Relaxed structures from a DFT study of F on O's site in amorphous Ga-Zn oxide (Ga:Zn = 5:1)

They can include metastable forms and reference structures, such as a clean host or a free molecule. Learned potentials proposed many of the starting structures, and made any amorphous part.

A periodic cell (FGa60O101Zn12, charge +1), relaxed in r2SCAN:
174
Lattice="12.8936 0 0 0 12.8936 0 0 0 12.8936" pbc="T T T"
O 5.918 0.079 0.022
O 9.312 1.107 0.145
O 11.912 2.599 0.093
O 2.072 2.931 0.134
O 3.689 11.61 0.133
Ga 7.437 1.138 0.245
O 0.506 5.075 0.256
O 1.072 0.018 0.377
O 0.094 7.602 0.443
Zn 7.225 7.648 0.412
O 3.328 8.694 0.522
O 3.569 5.606 0.601
Ga 5.335 5.063 0.651
Ga 12.219 9.334 0.827
Zn 10.115 12.317 0.811
O 11.588 11.086 0.913
Ga 2.169 4.54 1.001
O 7.87 9.38 1.162
Zn 2.291 1.328 1.304
O 11.056 5.841 1.331
O 10.61 8.385 1.333
O 8.557 4.014 1.364
O 6.01 6.653 1.399
Ga 4.799 12.291 1.418
O 0.843 10.101 1.65
Ga 0.216 11.917 1.732
O 5.576 3.757 1.814
Ga 12.847 6.297 1.836
Ga 12.158 2.211 1.867
Ga 2.481 9.309 1.994
O 7.258 1.416 2.079
O 11.591 0.453 2.194
O 3.816 0.696 2.32
Ga 9.985 4.677 2.271
O 8.875 11.904 2.267
Ga 7.199 3.256 2.37
O 0.979 2.222 2.588
O 1.418 5.237 2.57
Ga 8.493 10.159 2.738
O 11.233 3.456 2.872
O 5.779 11.895 2.93
Ga 10.451 7.524 3.058
O 1.974 7.928 3.109
O 3.48 10.373 3.087
Ga 5.794 6.806 3.151
Ga 7.875 0.162 3.317
O 12.265 7.248 3.459
O 1.023 12.39 3.453
O 9.54 5.952 3.559
Ga 2.56 6.264 3.569
O 9.526 8.957 3.744
O 4.294 5.856 3.774
Ga 11.008 0.303 3.947
O 6.079 8.483 3.86
Ga 4.752 0.38 3.956
Zn 5.199 10.225 3.952
Ga 0.986 1.203 4.137
O 7.601 3.425 4.148
O 9.363 1.103 4.207
Zn 2.268 11.106 4.393
O 8.02 10.822 4.451
O 6.689 6.068 4.61
Ga 0.704 8.039 4.594
O 4.711 2.132 4.71
Zn 11.907 3.449 4.658
O 0.677 9.897 4.73
O 6.717 0.455 4.786
O 12.164 1.484 4.863
Zn 8.417 5.119 4.992
O 11.011 11.79 5.079
O 1.734 6.53 5.188
O 3.717 12.335 5.207
Ga 6.453 2.471 5.275
Ga 4.892 5.382 5.511
Ga 6.615 7.797 5.52
Ga 9.171 9.603 5.52
O 1.873 1.889 5.637
Ga 9.371 2.186 5.717
Ga 12.158 10.504 5.678
O 10.204 3.848 5.755
O 5.918 10.298 5.883
Ga 7.174 11.724 5.938
O 3.179 4.481 6.046
Ga 3.595 2.685 6.109
O 12.777 4.396 6.087
O 10.921 9.177 6.15
O 8.204 8.13 6.338
O 5.658 3.936 6.381
Ga 1.511 5.222 6.442
O 5.132 7.017 6.412
O 3.185 9.588 6.408
O 7.763 2.523 6.567
O 0.472 8.064 6.66
O 8.711 10.909 6.848
Ga 11.219 4.779 7.042
O 8.092 5.431 6.972
Ga 3.741 12.721 7.013
Zn 11.123 12.749 6.99
O 9.729 1.09 7.186
O 10.733 6.566 7.224
Ga 1.15 1.458 7.313
Ga 4.752 9.954 7.252
O 6.854 0.002 7.387
Ga 2.054 8.633 7.416
O 12.342 11.269 7.36
O 4.036 1.577 7.519
Ga 11.731 8.125 7.464
O 1.944 12.662 7.533
Ga 6.888 4.291 7.782
Ga 8.936 6.891 7.767
O 12.372 1.135 7.992
Ga 8.078 1.321 8.051
O 4.621 11.57 8.139
O 1.114 5.381 8.232
Ga 4.81 7.046 8.238
O 2.968 7.248 8.285
O 1.781 2.723 8.49
O 5.482 8.735 8.508
Ga 8.613 10.226 8.504
Ga 0.882 11.5 8.462
O 11.45 4.28 8.825
O 5.756 5.556 8.845
O 1.593 9.835 8.794
O 9.219 8.504 8.854
O 7.304 2.909 8.972
Ga 6.251 12.209 9.006
Ga 0.421 3.834 9.189
O 12.079 8.629 9.211
O 7.09 10.611 9.424
Zn 3.385 1.86 9.498
O 8.972 5.977 9.507
Ga 2.083 6.184 9.602
O 10.029 10.923 9.586
O 8.082 0.355 9.666
Ga 12.308 0.915 9.823
O 5.508 0.604 10.086
Ga 10.65 9.234 10.134
O 0.437 12.289 10.12
Ga 10.406 5.043 10.207
O 4.707 3.107 10.256
Ga 5.804 9.386 10.296
Ga 6.344 2.229 10.408
Ga 0.883 9.218 10.399
O 0.008 2.485 10.519
Ga 5.029 4.876 10.452
Ga 9.386 12.383 10.578
O 10.724 0.786 10.74
O 0.846 4.85 10.723
O 3.509 5.814 10.657
Zn 8.387 7.311 10.73
O 1.304 7.466 10.767
O 4.927 10.898 10.917
O 3.001 0.474 10.96
O 4.383 8.44 11.07
O 9.74 3.771 11.348
O 11.268 6.315 11.349
O 1.908 10.397 11.442
O 7.176 8.702 11.462
F 12.263 9.6 11.538
Ga 4.641 12.616 11.529
Ga 1.673 12.252 11.643
O 9.813 8.674 11.664
Ga 0.179 6.375 11.808
O 6.156 5.181 11.887
Ga 10.362 2.179 11.994
O 7.17 2.547 11.995
Ga 3.648 9.927 12.036
Ga 0.516 3.375 12.071
O 8.893 11.553 12.138
Zn 3.573 7.124 12.218
Zn 8.062 4.402 12.327
Ga 8.461 9.832 12.353
O 8.613 6.435 12.575
Ga 10.345 7.046 12.883

A periodic cell (FGa60O101Zn12, charge +1), relaxed in HSE06:
174
Lattice="12.8936 0 0 0 12.8936 0 0 0 12.8936" pbc="T T T"
O 5.929 0.092 0.018
O 9.312 1.105 0.127
O 11.914 2.599 0.095
O 2.06 2.944 0.134
O 3.716 11.611 0.134
Ga 7.443 1.152 0.235
O 0.506 5.086 0.244
O 1.087 0.005 0.377
O 0.082 7.607 0.435
Zn 7.23 7.66 0.422
O 3.315 8.702 0.525
O 3.575 5.601 0.59
Ga 5.34 5.071 0.65
Ga 12.214 9.335 0.845
Zn 10.109 12.315 0.817
O 11.593 11.086 0.921
Ga 2.167 4.556 0.985
O 7.893 9.39 1.166
Zn 2.288 1.337 1.3
O 11.059 5.845 1.332
O 10.616 8.377 1.335
O 8.56 4.024 1.369
O 6.008 6.662 1.404
Ga 4.812 12.316 1.41
O 0.838 10.096 1.659
Ga 0.222 11.915 1.726
O 5.588 3.773 1.813
Ga 12.845 6.308 1.829
Ga 12.157 2.213 1.869
Ga 2.472 9.301 2.002
O 7.275 1.428 2.068
O 11.592 0.459 2.196
O 3.821 0.71 2.311
Ga 9.991 4.681 2.268
O 8.885 11.912 2.297
Ga 7.203 3.264 2.368
O 1.418 5.249 2.55
O 0.976 2.22 2.589
Ga 8.504 10.164 2.748
O 11.237 3.463 2.865
O 5.748 11.893 2.933
Ga 10.452 7.52 3.059
O 1.963 7.92 3.114
O 3.461 10.343 3.111
Ga 5.772 6.802 3.152
Ga 7.905 0.204 3.317
O 1.014 12.397 3.446
O 12.264 7.25 3.454
O 9.545 5.949 3.557
Ga 2.544 6.26 3.574
O 9.536 8.952 3.742
O 4.277 5.859 3.78
Ga 11.02 0.312 3.946
Ga 4.741 0.365 3.95
O 6.056 8.462 3.882
Zn 5.189 10.216 3.959
Ga 0.985 1.206 4.133
O 7.595 3.416 4.145
O 9.382 1.121 4.212
Zn 2.248 11.107 4.386
O 8.011 10.78 4.457
O 6.675 6.049 4.598
Ga 0.698 8.039 4.597
O 4.722 2.107 4.717
Zn 11.901 3.454 4.659
O 0.658 9.892 4.743
O 6.741 0.444 4.775
O 12.17 1.495 4.853
Zn 8.41 5.112 4.989
O 11.029 11.812 5.086
O 1.716 6.519 5.186
O 3.698 12.345 5.204
Ga 6.458 2.459 5.273
Ga 4.882 5.367 5.508
Ga 6.612 7.756 5.518
Ga 9.153 9.576 5.522
O 1.868 1.88 5.639
Ga 9.375 2.19 5.73
Ga 12.142 10.501 5.687
O 10.208 3.846 5.765
O 5.897 10.326 5.886
Ga 7.176 11.717 5.929
O 3.174 4.463 6.032
Ga 3.592 2.67 6.095
O 12.774 4.405 6.089
O 10.91 9.177 6.155
O 8.191 8.109 6.333
O 5.655 3.926 6.374
Ga 1.512 5.212 6.44
O 5.134 6.991 6.418
O 3.186 9.58 6.439
O 7.762 2.514 6.561
O 0.472 8.061 6.661
O 8.696 10.885 6.843
Ga 11.222 4.783 7.043
O 8.08 5.43 6.975
Ga 3.729 12.714 7.009
Zn 11.133 12.762 6.983
O 9.734 1.101 7.194
O 10.727 6.563 7.221
Ga 1.163 1.451 7.321
Ga 4.755 9.957 7.261
Ga 2.045 8.633 7.431
O 12.338 11.266 7.365
O 6.869 12.891 7.382
O 4.011 1.57 7.512
Ga 11.728 8.119 7.457
O 1.939 12.653 7.536
Ga 6.874 4.291 7.779
Ga 8.935 6.881 7.771
O 12.385 1.126 7.997
Ga 8.082 1.317 8.049
O 4.623 11.578 8.133
O 1.141 5.364 8.232
Ga 4.804 7.046 8.238
O 2.966 7.253 8.296
O 1.769 2.708 8.509
O 5.471 8.732 8.516
Ga 8.602 10.223 8.503
Ga 0.87 11.502 8.465
O 11.46 4.293 8.823
O 5.745 5.553 8.843
O 1.563 9.833 8.8
O 9.194 8.499 8.857
O 7.298 2.906 8.958
Ga 6.249 12.214 8.993
Ga 0.423 3.838 9.193
O 12.058 8.613 9.201
O 7.078 10.615 9.41
Zn 3.387 1.869 9.504
O 8.981 5.978 9.508
Ga 2.085 6.184 9.606
O 10.013 10.916 9.583
O 8.094 0.355 9.661
Ga 12.316 0.922 9.827
O 5.525 0.603 10.088
Ga 10.643 9.234 10.118
O 0.454 12.306 10.121
Ga 10.407 5.039 10.204
O 4.716 3.112 10.252
Ga 5.81 9.395 10.301
Ga 6.348 2.232 10.399
Ga 0.895 9.223 10.415
O 12.884 2.499 10.523
Ga 5.028 4.879 10.454
Ga 9.391 12.383 10.574
O 10.733 0.78 10.738
O 0.848 4.854 10.721
O 3.515 5.824 10.653
Zn 8.403 7.322 10.733
O 1.291 7.465 10.76
O 4.929 10.901 10.916
O 3.018 0.476 10.971
O 4.407 8.453 11.098
O 9.749 3.765 11.342
O 11.264 6.304 11.354
O 1.928 10.406 11.438
O 7.189 8.719 11.464
F 12.273 9.62 11.514
Ga 4.656 12.615 11.525
Ga 1.689 12.255 11.639
O 9.826 8.678 11.659
Ga 0.171 6.379 11.8
O 6.153 5.175 11.889
Ga 10.372 2.175 11.986
O 7.173 2.55 11.982
Ga 3.659 9.935 12.047
Ga 0.509 3.383 12.072
O 8.913 11.545 12.133
Zn 3.582 7.132 12.223
Zn 8.071 4.402 12.326
Ga 8.476 9.831 12.353
O 8.617 6.449 12.576
Ga 10.35 7.045 12.883

A periodic cell (FGa60O101Zn12, charge -1), relaxed in r2SCAN:
174
Lattice="12.8936 0 0 0 12.8936 0 0 0 12.8936" pbc="T T T"
O 11.977 2.619 0.105
O 3.779 11.555 0.128
Ga 7.52 1.113 0.231
O 9.395 1.094 0.215
O 2.086 2.93 0.174
O 0.564 5.116 0.255
Zn 7.23 7.676 0.307
O 0.066 7.66 0.416
O 3.334 8.662 0.528
O 1.06 12.857 0.454
Ga 5.377 5.059 0.632
O 3.601 5.58 0.591
Zn 10.156 12.282 0.945
Ga 2.192 4.545 1.04
Ga 12.142 9.427 0.955
O 7.917 9.396 1.122
Zn 2.298 1.304 1.322
O 8.576 4.016 1.314
O 11.062 5.863 1.272
O 10.562 8.378 1.257
O 6.074 6.648 1.356
Ga 4.888 12.297 1.381
O 0.881 10.149 1.602
O 11.447 11.034 1.726
O 5.59 3.786 1.835
Ga 12.845 6.339 1.792
Ga 12.219 2.281 1.886
Ga 0.22 11.913 1.907
O 7.259 1.443 2.033
Ga 2.47 9.316 1.966
O 11.615 0.571 2.231
Ga 9.995 4.703 2.212
O 3.869 0.679 2.276
Ga 7.229 3.272 2.341
O 8.75 11.946 2.282
O 1.037 2.232 2.629
O 1.403 5.249 2.586
Ga 8.441 10.195 2.706
O 11.275 3.535 2.851
O 5.826 11.852 2.898
Ga 10.388 7.532 2.961
O 1.88 7.931 3.043
Ga 5.802 6.826 3.102
O 3.458 10.329 3.117
Ga 7.783 0.195 3.34
O 12.207 7.275 3.403
O 9.502 5.961 3.493
Ga 2.521 6.311 3.576
O 9.439 8.947 3.625
O 1.067 12.4 3.57
O 4.257 5.943 3.748
O 6.102 8.514 3.76
Zn 5.226 10.218 3.834
Ga 4.748 0.448 3.946
Ga 10.986 0.358 3.952
O 7.603 3.477 4.126
O 9.314 1.103 4.206
Ga 0.984 1.234 4.192
Ga 0.62 8.061 4.541
O 8.045 10.834 4.532
Zn 2.33 11.057 4.494
O 6.555 0.654 4.649
O 4.575 2.234 4.646
O 6.614 6.096 4.591
Zn 11.891 3.486 4.652
O 0.716 9.886 4.783
O 12.154 1.533 4.869
Zn 8.368 5.227 4.955
O 11.046 11.878 5.127
Ga 6.379 2.516 5.175
O 1.685 6.624 5.189
O 3.793 12.312 5.202
Ga 9.225 9.437 5.439
Ga 4.909 5.449 5.477
Ga 6.558 7.97 5.517
O 1.872 1.899 5.692
Ga 9.294 2.204 5.695
O 10.199 3.803 5.74
Ga 12.168 10.546 5.653
O 11.038 9.076 5.774
O 3.142 4.56 6.021
O 5.985 9.962 5.974
Ga 3.593 2.766 6.125
O 12.771 4.446 6.063
O 8.295 7.926 6.071
Ga 7.323 11.327 6.17
O 5.576 3.929 6.336
Ga 1.482 5.297 6.444
O 5.136 7.067 6.416
O 3.097 9.613 6.412
O 7.665 2.453 6.533
O 0.378 7.989 6.799
O 8.021 5.305 6.923
Ga 11.195 4.725 7.034
O 10.587 6.454 7.048
O 8.841 10.541 6.965
Ga 3.8 12.744 6.998
Zn 11.152 12.782 6.999
O 9.735 1.12 7.171
Ga 11.519 8.051 7.255
Ga 4.666 9.9 7.287
O 6.985 12.719 7.32
Ga 1.2 1.418 7.359
Ga 1.992 8.604 7.435
O 12.35 11.239 7.371
O 4.069 1.599 7.5
O 1.998 12.622 7.55
Ga 6.835 4.185 7.734
Ga 8.805 6.744 7.773
O 12.411 1.104 8.018
Ga 8.084 1.264 8.015
O 4.716 11.568 8.057
O 1.144 5.338 8.246
Ga 4.826 7.022 8.245
O 2.961 7.197 8.217
O 1.836 2.674 8.538
Ga 0.909 11.456 8.475
O 5.277 8.752 8.6
O 10.612 8.654 8.68
Ga 8.835 9.779 8.652
O 11.524 4.211 8.796
O 5.718 5.475 8.798
O 8.037 8.09 8.803
O 1.587 9.787 8.82
O 7.278 2.829 8.936
Ga 6.369 12.114 9.013
Ga 0.474 3.803 9.198
O 7.219 10.548 9.422
Zn 3.424 1.809 9.527
O 9.086 5.809 9.473
Ga 2.113 6.191 9.587
O 8.095 0.333 9.665
O 10.061 10.858 9.702
Ga 12.342 0.887 9.856
O 5.524 0.544 10.018
O 0.507 12.29 10.134
Ga 10.498 4.965 10.201
O 4.734 3.051 10.298
Ga 5.946 9.36 10.297
Ga 11.25 9.454 10.295
Ga 6.375 2.155 10.405
Ga 5.049 4.831 10.437
O 0.041 2.464 10.539
Ga 0.777 9.287 10.485
O 3.56 5.827 10.624
Zn 8.515 7.341 10.583
Ga 9.405 12.329 10.581
O 10.744 0.759 10.745
O 0.909 4.821 10.731
O 1.347 7.478 10.736
O 4.937 10.859 10.832
O 3.03 0.443 11.021
O 4.583 8.394 11.206
O 11.36 6.252 11.308
O 9.816 3.719 11.366
O 9.969 8.655 11.521
O 7.286 8.756 11.513
O 1.954 10.366 11.476
Ga 4.687 12.556 11.492
Ga 1.698 12.204 11.716
Ga 0.245 6.411 11.804
O 6.183 5.124 11.866
Ga 10.425 2.138 12.025
O 7.251 2.503 11.955
Ga 3.718 9.875 12.024
Ga 0.561 3.396 12.069
Zn 3.621 7.098 12.223
F 11.958 10.344 12.219
O 9.011 11.558 12.216
Zn 8.125 4.421 12.259
Ga 8.648 9.796 12.33
O 8.653 6.442 12.463
Ga 10.387 7.073 12.763
O 5.986 0.062 12.862

A periodic cell (FGa60O101Zn12, charge -1), relaxed in HSE06:
174
Lattice="12.8936 0 0 0 12.8936 0 0 0 12.8936" pbc="T T T"
O 11.978 2.613 0.106
O 3.804 11.564 0.119
Ga 7.518 1.144 0.207
O 9.386 1.099 0.188
O 2.08 2.941 0.174
O 0.559 5.114 0.247
Zn 7.239 7.692 0.324
O 0.067 7.654 0.419
O 3.297 8.672 0.524
O 1.074 12.845 0.451
Ga 5.378 5.08 0.631
O 3.602 5.579 0.571
Zn 10.136 12.292 0.943
Ga 2.191 4.558 1.023
Ga 12.131 9.431 0.957
O 7.941 9.413 1.138
Zn 2.29 1.312 1.322
O 8.577 4.032 1.317
O 11.065 5.866 1.28
O 10.575 8.369 1.262
O 6.067 6.666 1.368
Ga 4.896 12.336 1.361
O 0.855 10.142 1.621
O 11.44 11.048 1.705
O 5.597 3.805 1.824
Ga 12.845 6.345 1.792
Ga 12.212 2.284 1.889
Ga 0.211 11.916 1.895
O 7.276 1.469 2.008
Ga 2.438 9.305 1.965
O 11.608 0.578 2.232
Ga 9.998 4.708 2.215
O 3.877 0.698 2.268
Ga 7.227 3.293 2.335
O 8.767 11.959 2.328
O 1.027 2.233 2.628
O 1.408 5.263 2.566
Ga 8.466 10.203 2.727
O 11.274 3.54 2.848
O 5.806 11.853 2.875
Ga 10.401 7.524 2.963
Ga 5.781 6.824 3.114
O 1.881 7.931 3.064
O 3.424 10.323 3.102
Ga 7.807 0.252 3.327
O 12.214 7.274 3.405
O 9.509 5.962 3.493
Ga 2.507 6.307 3.587
O 9.466 8.942 3.623
O 1.055 12.411 3.554
Zn 5.211 10.199 3.726
O 4.242 5.942 3.758
O 6.061 8.506 3.78
Ga 4.748 0.446 3.936
Ga 10.987 0.362 3.95
O 7.59 3.49 4.118
O 9.325 1.122 4.211
Ga 0.975 1.237 4.186
O 8.028 10.766 4.547
Zn 2.313 11.072 4.471
O 6.553 0.675 4.604
O 4.573 2.228 4.648
O 6.592 6.1 4.595
Ga 0.619 8.063 4.551
Zn 11.881 3.487 4.657
O 0.711 9.884 4.804
O 12.152 1.538 4.858
Zn 8.346 5.25 4.953
O 11.063 11.888 5.126
Ga 6.375 2.523 5.162
O 1.667 6.61 5.192
O 3.787 12.319 5.191
Ga 9.221 9.392 5.441
Ga 4.904 5.448 5.481
Ga 6.533 7.99 5.54
O 1.86 1.89 5.69
Ga 9.295 2.21 5.708
Ga 12.156 10.54 5.663
O 10.208 3.796 5.756
O 11.038 9.067 5.782
O 3.137 4.548 6.021
O 6.012 9.907 6.046
Ga 3.581 2.754 6.111
O 12.768 4.452 6.066
O 8.282 7.894 6.06
Ga 7.336 11.268 6.191
O 5.576 3.928 6.329
Ga 1.482 5.287 6.447
O 5.134 7.05 6.434
O 3.111 9.598 6.446
O 7.656 2.433 6.516
O 0.379 7.988 6.805
O 8.025 5.289 6.933
Ga 11.2 4.725 7.039
O 8.862 10.507 6.965
Ga 3.792 12.73 6.987
Zn 11.16 12.793 6.989
O 10.588 6.45 7.065
O 9.735 1.125 7.172
Ga 11.521 8.044 7.26
Ga 4.672 9.882 7.325
O 7.001 12.69 7.302
Ga 1.211 1.408 7.364
Ga 1.989 8.602 7.447
O 12.348 11.24 7.372
O 4.039 1.589 7.488
O 1.994 12.611 7.548
Ga 6.823 4.181 7.729
Ga 8.804 6.728 7.781
O 12.421 1.096 8.02
Ga 8.079 1.248 7.999
O 4.724 11.57 8.043
O 1.159 5.323 8.249
O 2.95 7.192 8.224
Ga 4.811 7.007 8.257
Ga 0.901 11.455 8.476
O 1.82 2.659 8.553
O 5.257 8.728 8.643
O 10.627 8.651 8.687
Ga 8.841 9.77 8.656
O 11.531 4.221 8.8
O 5.713 5.462 8.799
O 8.055 8.083 8.802
O 1.569 9.787 8.822
O 7.27 2.813 8.911
Ga 6.373 12.108 9
Ga 0.475 3.803 9.205
O 7.213 10.538 9.402
Zn 3.421 1.818 9.525
O 9.092 5.81 9.483
O 8.102 0.318 9.646
Ga 2.107 6.186 9.594
O 10.052 10.845 9.712
Ga 12.346 0.893 9.854
O 5.54 0.542 10.008
O 0.517 12.303 10.132
Ga 10.502 4.965 10.202
O 4.737 3.056 10.292
Ga 5.956 9.366 10.313
Ga 11.252 9.45 10.293
Ga 6.373 2.158 10.384
Ga 5.05 4.833 10.442
O 0.025 2.473 10.544
Ga 0.787 9.292 10.494
O 3.576 5.852 10.606
Zn 8.529 7.35 10.59
Ga 9.406 12.326 10.577
O 10.748 0.756 10.736
O 0.917 4.821 10.732
O 1.338 7.474 10.737
O 4.942 10.866 10.824
O 3.041 0.445 11.021
O 11.36 6.247 11.316
O 4.623 8.416 11.268
O 9.828 3.718 11.364
O 9.983 8.658 11.535
O 7.307 8.771 11.521
O 1.972 10.376 11.467
Ga 4.695 12.558 11.476
Ga 1.708 12.209 11.707
Ga 0.239 6.413 11.807
O 7.252 2.516 11.925
O 6.178 5.126 11.868
Ga 10.435 2.135 12.013
Ga 3.727 9.889 12.037
Ga 0.556 3.399 12.072
Zn 3.616 7.113 12.222
F 11.989 10.336 12.221
O 9.019 11.556 12.21
Zn 8.133 4.428 12.256
Ga 8.665 9.797 12.34
O 8.657 6.455 12.473
O 5.988 0.091 12.845
Ga 10.392 7.072 12.769
